Relaxed surfaces of Sb3Tl2Sc6Te6 (P-31m)

Miller indices refer to the conventional cell with roughly a = 7.2 Å, c = 11.7 Å. A slab's termination, or an adsorbate's site, needn't be the most stable one. Unless it was free, the lattice is the bulk crystal's, which may come from another functional.

A (2-1-12) slab (9 Sb, 18 Sc, 18 Te and 6 Tl atoms), relaxed in r2SCAN with the first 17 atoms held:
51
Lattice="12.5162 0 0 0 13.6343 0 0 0 21.5577" pbc="T T F"
Te 2.078 2.215 10.514
Te 6.258 2.207 10.526
Te 10.438 2.215 10.514
Sc 0 0.196 10.691
Sc 4.162 0.205 10.677
Sc 8.354 0.205 10.677
Tl 4.172 4.902 10.779
Tl 8.344 4.902 10.779
Sb 2.086 11.719 10.779
Sb 6.258 11.719 10.779
Sb 10.43 11.719 10.779
Sc 0 9.608 10.866
Sc 4.162 9.599 10.881
Sc 8.354 9.599 10.881
Te 2.078 7.59 11.044
Te 6.258 7.597 11.032
Te 10.438 7.59 11.044
Te 0 3.93 7.072
Te 4.163 3.992 7.278
Te 8.353 3.992 7.278
Sb 4.18 13.622 7.64
Sb 8.337 13.622 7.64
Sc 2.098 2.106 7.701
Sc 6.258 2.118 7.731
Sc 10.418 2.106 7.701
Tl 2.121 6.572 7.696
Tl 10.395 6.572 7.696
Sb 0 13.615 7.672
Te 0 9.609 7.896
Te 4.163 9.597 7.924
Te 8.353 9.597 7.924
Sc 2.104 11.602 7.968
Sc 6.258 11.588 7.971
Sc 10.412 11.602 7.968
Te 4.163 0.207 13.633
Te 8.353 0.207 13.633
Sc 2.104 11.836 13.59
Sc 10.412 11.836 13.59
Sc 6.258 11.851 13.587
Te 0 0.196 13.662
Sc 6.258 7.687 13.827
Tl 2.121 3.233 13.861
Tl 10.395 3.233 13.861
Sc 2.098 7.699 13.857
Sc 10.418 7.699 13.857
Sb 0 9.824 13.885
Sb 4.18 9.816 13.917
Sb 8.337 9.816 13.917
Te 4.163 5.812 14.28
Te 8.353 5.812 14.28
Te 0 5.874 14.485

A (2-1-12) slab (9 Sb, 18 Sc, 18 Te and 6 Tl atoms), relaxed in r2SCAN with the first 28 atoms held:
51
Lattice="12.5162 0 0 0 13.6343 0 0 0 21.5577" pbc="T T F"
Te 0 3.93 5.822
Te 4.163 3.992 6.028
Te 8.353 3.992 6.028
Tl 2.121 6.572 6.446
Tl 10.395 6.572 6.446
Sb 0 13.615 6.422
Sb 4.18 13.622 6.39
Sb 8.337 13.622 6.39
Sc 2.098 2.106 6.451
Sc 6.258 2.118 6.481
Sc 10.418 2.106 6.451
Te 0 9.609 6.646
Te 4.163 9.597 6.674
Te 8.353 9.597 6.674
Sc 2.104 11.602 6.718
Sc 6.258 11.588 6.721
Sc 10.412 11.602 6.718
Te 2.078 2.215 9.264
Te 6.258 2.207 9.276
Te 10.438 2.215 9.264
Sc 0 0.196 9.441
Sc 4.162 0.205 9.427
Sc 8.354 0.205 9.427
Tl 4.172 4.902 9.529
Tl 8.344 4.902 9.529
Sb 2.086 11.719 9.529
Sb 6.258 11.719 9.529
Sb 10.43 11.719 9.529
Te 6.258 7.57 9.54
Te 2.058 7.555 9.61
Te 10.458 7.555 9.61
Sc 0 9.588 9.561
Sc 4.161 9.569 9.564
Sc 8.356 9.569 9.564
Sc 2.104 11.773 12.329
Sc 6.258 11.785 12.325
Sc 10.412 11.773 12.329
Te 0 0.139 12.416
Te 4.164 0.146 12.389
Te 8.352 0.146 12.389
Sc 2.091 7.625 12.446
Sc 6.258 7.621 12.372
Sc 10.426 7.625 12.446
Tl 2.129 3.139 12.593
Tl 10.387 3.139 12.593
Sb 0 9.747 12.57
Sb 4.178 9.734 12.587
Sb 8.338 9.734 12.587
Te 4.167 5.754 12.894
Te 8.349 5.754 12.894
Te 0 5.797 13.078

A (2-1-12) slab with O added as an adsorbate (1 O, 9 Sb, 18 Sc, 18 Te and 6 Tl atoms), relaxed in r2SCAN with the first 28 atoms held:
52
Lattice="12.5162 0 0 0 13.6343 0 0 0 21.5577" pbc="T T F"
Te 0 3.93 5.822
Te 4.163 3.992 6.028
Te 8.353 3.992 6.028
Tl 2.121 6.572 6.446
Tl 10.395 6.572 6.446
Sb 0 13.615 6.422
Sb 4.18 13.622 6.39
Sb 8.337 13.622 6.39
Sc 2.098 2.106 6.451
Sc 6.258 2.118 6.481
Sc 10.418 2.106 6.451
Te 0 9.609 6.646
Te 4.163 9.597 6.674
Te 8.353 9.597 6.674
Sc 2.104 11.602 6.718
Sc 6.258 11.588 6.721
Sc 10.412 11.602 6.718
Te 2.078 2.215 9.264
Te 6.258 2.207 9.276
Te 10.438 2.215 9.264
Sc 0 0.196 9.441
Sc 4.162 0.205 9.427
Sc 8.354 0.205 9.427
Tl 4.172 4.902 9.529
Tl 8.344 4.902 9.529
Sb 2.086 11.719 9.529
Sb 6.258 11.719 9.529
Sb 10.43 11.719 9.529
Sc 0.023 9.601 9.516
Sc 8.372 9.56 9.546
Te 2.042 7.509 9.585
Te 10.463 7.53 9.626
Sc 4.08 9.591 9.553
Te 6.219 7.659 9.8
Sc 10.684 11.878 12.313
Sc 2.036 12.207 12.281
Te 4.329 0.175 12.422
Sc 2.072 7.253 12.413
Sc 10.846 7.738 12.405
Sc 6.259 11.613 12.38
Te 8.411 13.629 12.409
Te 12.47 0.462 12.469
Tl 10.204 2.894 12.482
Tl 2.35 3.066 12.618
Sc 5.966 8.081 12.6
Sb 0.253 9.805 12.578
Sb 8.676 9.841 12.588
Sb 3.278 9.797 12.92
Te 4.345 5.762 13.023
Te 12.434 5.545 13.054
O 5.543 9.921 13.076
Te 8.433 7.361 13.917

A (2-1-12) slab (9 Sb, 18 Sc, 18 Te and 6 Tl atoms), relaxed in r2SCAN with the first 28 atoms held:
51
Lattice="12.5162 0 0 0 13.6343 0 0 0 21.5577" pbc="T T F"
Te 0 3.93 5.822
Te 4.163 3.992 6.028
Te 8.353 3.992 6.028
Tl 2.121 6.572 6.446
Tl 10.395 6.572 6.446
Sb 0 13.615 6.422
Sb 4.18 13.622 6.39
Sb 8.337 13.622 6.39
Sc 2.098 2.106 6.451
Sc 6.258 2.118 6.481
Sc 10.418 2.106 6.451
Te 0 9.609 6.646
Te 4.163 9.597 6.674
Te 8.353 9.597 6.674
Sc 2.104 11.602 6.718
Sc 6.258 11.588 6.721
Sc 10.412 11.602 6.718
Te 2.078 2.215 9.264
Te 6.258 2.207 9.276
Te 10.438 2.215 9.264
Sc 0 0.196 9.441
Sc 4.162 0.205 9.427
Sc 8.354 0.205 9.427
Tl 4.172 4.902 9.529
Tl 8.344 4.902 9.529
Sb 2.086 11.719 9.529
Sb 6.258 11.719 9.529
Sb 10.43 11.719 9.529
Sc 0.013 9.611 9.545
Sc 4.141 9.594 9.545
Te 2.054 7.557 9.634
Te 6.259 7.576 9.614
Sc 8.355 9.565 9.552
Te 10.449 7.556 9.671
Sc 6.098 11.829 12.315
Sc 10.554 11.814 12.319
Sc 2.11 11.911 12.31
Te 8.342 0.024 12.404
Te 4.168 0.264 12.409
Sc 5.977 7.801 12.404
Te 12.509 0.265 12.454
Tl 10.386 2.802 12.502
Sc 2.079 7.577 12.458
Sc 10.736 7.785 12.461
Tl 2.169 3.14 12.57
Sb 0.121 9.83 12.636
Sb 4.048 9.813 12.652
Sb 8.34 9.864 12.694
Te 4.205 5.733 12.953
Te 12.49 5.73 13.085
Te 8.339 7.293 13.938
